Relaxed surfaces of TlThAgS3 (Cmcm)

Miller indices refer to the conventional cell with roughly a = 4.1 Å, b = 13.8 Å, c = 10.8 Å. A slab's termination, or an adsorbate's site, needn't be the most stable one. Unless it was free, the lattice is the bulk crystal's, which may come from another functional.

A (010) slab (4 Ag, 12 S, 4 Th and 4 Tl atoms), relaxed in r2SCAN:
24
Lattice="4.2065 0 0 0 10.8108 0 0 0 29.0003" pbc="T T F"
Tl 0 2.703 8.155
S 0 5.761 9.221
S 0 10.455 9.221
Ag 0 8.108 10.072
S 2.103 2.703 10.248
Th 2.103 5.434 11.014
Th 2.103 10.782 11.014
S 2.103 8.108 11.792
Ag 0 2.703 11.981
S 0 0.395 12.836
S 0 5.01 12.836
Tl 0 8.108 14.172
Tl 2.103 2.703 14.828
S 2.103 5.801 16.164
S 2.103 10.415 16.164
Ag 2.103 8.108 17.019
S 0 2.703 17.208
Th 0 0.029 17.987
Th 0 5.377 17.987
S 0 8.108 18.752
Ag 2.103 2.703 18.928
S 2.103 0.356 19.779
S 2.103 5.05 19.779
Tl 2.103 8.108 20.845

A (010) slab (6 Ag, 18 S, 6 Th and 6 Tl atoms), relaxed in r2SCAN with the first 14 atoms held:
36
Lattice="4.2065 0 0 0 10.8108 0 0 0 35.9245" pbc="T T F"
Tl 0 8.108 14.266
Tl 2.103 2.703 14.734
S 2.103 5.847 16.161
S 2.103 10.37 16.161
S 0 2.703 17.122
Ag 2.103 8.108 17.209
Th 0 0 17.962
Th 0 5.405 17.962
Ag 2.103 2.703 18.716
S 0 8.108 18.803
S 2.103 0.441 19.763
S 2.103 4.964 19.763
Tl 2.103 8.108 21.19
Tl 0 2.703 21.658
Tl 0 2.703 8.172
S 0 5.763 9.239
S 0 10.453 9.239
Ag 0 8.108 10.118
S 2.103 2.703 10.27
Th 2.103 5.439 11.029
Th 2.103 10.777 11.029
S 2.103 8.108 11.82
Ag 0 2.703 11.991
S 0 0.398 12.854
S 0 5.007 12.854
S 0 5.804 23.071
S 0 10.412 23.071
Ag 0 8.108 23.933
S 2.103 2.703 24.105
Th 2.103 0.034 24.895
Th 2.103 5.371 24.895
S 2.103 8.108 25.655
Ag 0 2.703 25.807
S 0 0.358 26.686
S 0 5.048 26.686
Tl 0 8.108 27.753
